Relaxed crystal structures

MgIn2SiAs4 (I-42m), relaxed in r2SCAN:
{"group": "I-42m", "cell": {"a": 6.008, "c": 11.463}, "sites": [["Mg", "2a", 0, 0, 0], ["Si", "2b", 0, 0, 0.5], ["In", "4d", 0, 0.5, 0.25], ["As", "8i", 0.2684, 0.2684, 0.1143]]}

MgTl2SiP4 (I-42m), relaxed in r2SCAN:
{"group": "I-42m", "cell": {"a": 5.87, "c": 11.144}, "sites": [["Mg", "2a", 0, 0, 0], ["Si", "2b", 0, 0, 0.5], ["Tl", "4d", 0, 0.5, 0.25], ["P", "8i", 0.2714, 0.2714, 0.1098]]}

MgSi7P2 (I-4m2), relaxed in r2SCAN:
{"group": "I-4m2", "cell": {"a": 3.829, "c": 27.993}, "sites": [["Mg", "2a", 0, 0, 0], ["P", "4f", 0, 0.5, 0.0578], ["Si", "4e", 0, 0, 0.3961], ["Si", "4f", 0, 0.5, 0.6524], ["Si", "4e", 0, 0, 0.2012], ["Si", "2c", 0, 0.5, 0.25]]}

MgSiP2 (P-4m2), relaxed in r2SCAN:
{"group": "P-4m2", "cell": {"a": 3.746, "c": 5.92}, "sites": [["Mg", "1a", 0, 0, 0], ["Si", "1c", 0.5, 0.5, 0.5], ["P", "2g", 0, 0.5, 0.2791]]}

MgIn3SiAs4P (C222), relaxed in r2SCAN:
{"group": "C222", "cell": {"a": 5.912, "b": 28.704, "c": 6.065}, "sites": [["In", "2a", 0, 0, 0], ["In", "2c", 0.5, 0, 0.5], ["In", "4g", 0, 0.6111, 0], ["In", "4h", 0, 0.1063, 0.5], ["Mg", "4h", 0, 0.7101, 0.5], ["Si", "4g", 0, 0.2075, 0], ["As", "8l", 0.2565, 0.0543, 0.2489], ["As", "8l", 0.7726, 0.1632, 0.2441], ["P", "4k", 0.25, 0.25, 0.2067]]}

Mg2TlIn5Si2As2P8 (P-421m), relaxed in r2SCAN:
{"group": "P-42_1m", "cell": {"a": 5.878, "c": 28.191}, "sites": [["Tl", "2c", 0, 0.5, 0.9895], ["Mg", "2c", 0, 0.5, 0.2119], ["Si", "2c", 0, 0.5, 0.4038], ["Mg", "2c", 0, 0.5, 0.5963], ["Si", "2c", 0, 0.5, 0.789], ["In", "4d", 0, 0, 0.1147], ["In", "4d", 0, 0, 0.3075], ["In", "2b", 0, 0, 0.5], ["As", "4e", 0.2268, 0.7268, 0.0586], ["P", "4e", 0.2726, 0.7726, 0.2551], ["P", "4e", 0.2281, 0.7281, 0.4475], ["P", "4e", 0.2721, 0.7721, 0.64], ["P", "4e", 0.2298, 0.7298, 0.8324]]}

Mg5Tl2In12Si5As4P20 (I-42m), relaxed in r2SCAN:
{"group": "I-42m", "cell": {"a": 5.866, "c": 67.394}, "sites": [["Mg", "2a", 0, 0, 0], ["Si", "2b", 0, 0, 0.5], ["Si", "4e", 0, 0, 0.0807], ["Mg", "4e", 0, 0, 0.1612], ["Tl", "4e", 0, 0, 0.2545], ["Si", "4e", 0, 0, 0.3384], ["Mg", "4e", 0, 0, 0.4193], ["In", "8h", 0, 0.5, 0.0404], ["In", "8h", 0, 0.5, 0.1211], ["In", "8h", 0, 0.5, 0.2019], ["P", "8i", 0.2719, 0.2719, 0.0184], ["P", "8i", 0.228, 0.228, 0.0991], ["P", "8i", 0.2702, 0.2702, 0.1798], ["As", "8i", 0.2738, 0.2738, 0.2745], ["P", "8i", 0.2275, 0.2275, 0.3569], ["P", "8i", 0.2718, 0.2718, 0.4376]]}

Mg5Tl2In12Si5As4P20 (I-4), relaxed in r2SCAN:
{"group": "I-4", "cell": {"a": 5.886, "c": 66.977}, "sites": [["Mg", "2a", 0, 0, 0], ["Si", "2b", 0, 0, 0.5], ["Mg", "4f", 0, 0.5, 0.0349], ["Si", "4f", 0, 0.5, 0.5368], ["Si", "4e", 0, 0, 0.0731], ["Mg", "4e", 0, 0, 0.4287], ["In", "4f", 0, 0.5, 0.1137], ["In", "4f", 0, 0.5, 0.6121], ["In", "4e", 0, 0, 0.1565], ["In", "4e", 0, 0, 0.3422], ["In", "4f", 0, 0.5, 0.2016], ["In", "4f", 0, 0.5, 0.7014], ["Tl", "4e", 0, 0, 0.2495], ["P", "8g", 0.2988, 0.2473, 0.018], ["P", "8g", 0.2413, 0.7916, 0.054], ["P", "8g", 0.2263, 0.2395, 0.0907], ["P", "8g", 0.2582, 0.748, 0.135], ["P", "8g", 0.2465, 0.248, 0.1793], ["As", "8g", 0.253, 0.7478, 0.2251]]}

Mg5Tl2In12Si5As4P20 (I-42m), relaxed in r2SCAN:
{"group": "I-42m", "cell": {"a": 5.796, "c": 69.569}, "sites": [["Mg", "2a", 0, 0, 0], ["Si", "2b", 0, 0, 0.5], ["Si", "4e", 0, 0, 0.0794], ["Mg", "4e", 0, 0, 0.1595], ["Tl", "4e", 0, 0, 0.2607], ["Si", "4e", 0, 0, 0.3415], ["Mg", "4e", 0, 0, 0.4207], ["In", "8h", 0, 0.5, 0.0397], ["In", "8h", 0, 0.5, 0.1191], ["In", "8h", 0, 0.5, 0.1987], ["P", "8i", 0.2713, 0.2713, 0.0181], ["P", "8i", 0.229, 0.229, 0.0975], ["P", "8i", 0.2757, 0.2757, 0.1771], ["As", "8i", 0.3473, 0.3473, 0.2793], ["P", "8i", 0.2302, 0.2302, 0.3593], ["P", "8i", 0.2714, 0.2714, 0.4387]]}

Mg5Tl2In12Si5Sb4P20 (I-42m), relaxed in r2SCAN:
{"group": "I-42m", "cell": {"a": 5.858, "c": 71.262}, "sites": [["Mg", "2a", 0, 0, 0], ["Si", "2b", 0, 0, 0.5], ["Si", "4e", 0, 0, 0.0765], ["Mg", "4e", 0, 0, 0.1534], ["Tl", "4e", 0, 0, 0.258], ["Si", "4e", 0, 0, 0.3472], ["Mg", "4e", 0, 0, 0.4236], ["In", "8h", 0, 0.5, 0.0382], ["In", "8h", 0, 0.5, 0.1147], ["In", "8h", 0, 0.5, 0.1914], ["P", "8i", 0.2718, 0.2718, 0.0174], ["P", "8i", 0.2284, 0.2284, 0.0939], ["P", "8i", 0.2747, 0.2747, 0.1705], ["Sb", "8i", 0.3288, 0.3288, 0.2834], ["P", "8i", 0.2292, 0.2292, 0.3644], ["P", "8i", 0.2719, 0.2719, 0.4409]]}

Mg5Tl2In12Si5Sb2As2P20 (C2), relaxed in r2SCAN:
{"group": "I2", "cell": {"a": 5.826, "b": 5.813, "c": 70.45, "beta": 88.85}, "sites": [["Mg", "2a", 0, 0, 0], ["Si", "2b", 0.5, 0.5, 0], ["Si", "4c", -0.019, 0, 0.078], ["Mg", "4c", 0.4811, 0.5002, 0.078], ["Mg", "4c", -0.0385, -0.0012, 0.1566], ["Si", "4c", 0.4623, 0.5007, 0.1558], ["In", "4c", -0.0095, 0.5, 0.039], ["In", "4c", 0.4905, 0.0001, 0.039], ["In", "4c", -0.0284, 0.4998, 0.117], ["In", "4c", 0.4716, 0.0004, 0.117], ["In", "4c", -0.0481, 0.4936, 0.1952], ["In", "4c", 0.4539, 0.0019, 0.1953], ["P", "4c", 0.2673, 0.2715, 0.0178], ["P", "4c", 0.7241, 0.7286, 0.0178], ["P", "4c", 0.757, 0.2285, 0.0603], ["P", "4c", 0.2137, 0.7716, 0.0603], ["P", "4c", 0.2054, 0.2289, 0.0958], ["P", "4c", 0.7481, 0.7713, 0.0958], ["P", "4c", 0.6962, 0.2703, 0.1384], ["P", "4c", 0.2368, 0.7298, 0.1383], ["P", "4c", 0.2333, 0.2739, 0.1739], ["P", "4c", 0.683, 0.7241, 0.1741], ["As", "4c", 0.7746, 0.1694, 0.2179], ["Sb", "4c", 0.0989, 0.8453, 0.2205], ["Tl", "4c", -0.0706, 0.1071, 0.2603]]}

Mg5Tl2In12Si5Sb4P20 (C2), relaxed in r2SCAN:
{"group": "I2", "cell": {"a": 5.837, "b": 5.83, "c": 71.502, "beta": 86.84}, "sites": [["Mg", "2a", 0, 0, 0], ["Si", "2b", 0.5, 0.5, 0], ["Si", "4c", 0.948, 0, 0.0768], ["Mg", "4c", 0.4481, 0.5, 0.0767], ["Mg", "4c", 0.8955, -0.0001, 0.1539], ["Si", "4c", 0.3966, 0.5002, 0.1533], ["In", "4c", 0.974, 0.5, 0.0384], ["In", "4c", 0.474, 0, 0.0384], ["In", "4c", 0.9223, 0.5, 0.1151], ["In", "4c", 0.422, 0, 0.1151], ["In", "4c", 0.8687, 0.4972, 0.192], ["In", "4c", 0.3653, -0.0025, 0.1921], ["P", "4c", 0.2598, 0.2716, 0.0175], ["P", "4c", 0.7165, 0.7284, 0.0175], ["P", "4c", 0.7316, 0.2284, 0.0593], ["P", "4c", 0.1882, 0.7717, 0.0593], ["P", "4c", 0.1649, 0.2286, 0.0942], ["P", "4c", 0.7077, 0.7715, 0.0942], ["P", "4c", 0.6374, 0.2708, 0.136], ["P", "4c", 0.1786, 0.7293, 0.1361], ["P", "4c", 0.1587, 0.2744, 0.1711], ["P", "4c", 0.6095, 0.726, 0.1712], ["Sb", "4c", 0.6782, 0.1703, 0.2177], ["Sb", "4c", 0.024, 0.8237, 0.2179], ["Tl", "4c", 0.9846, 0.148, 0.2575]]}
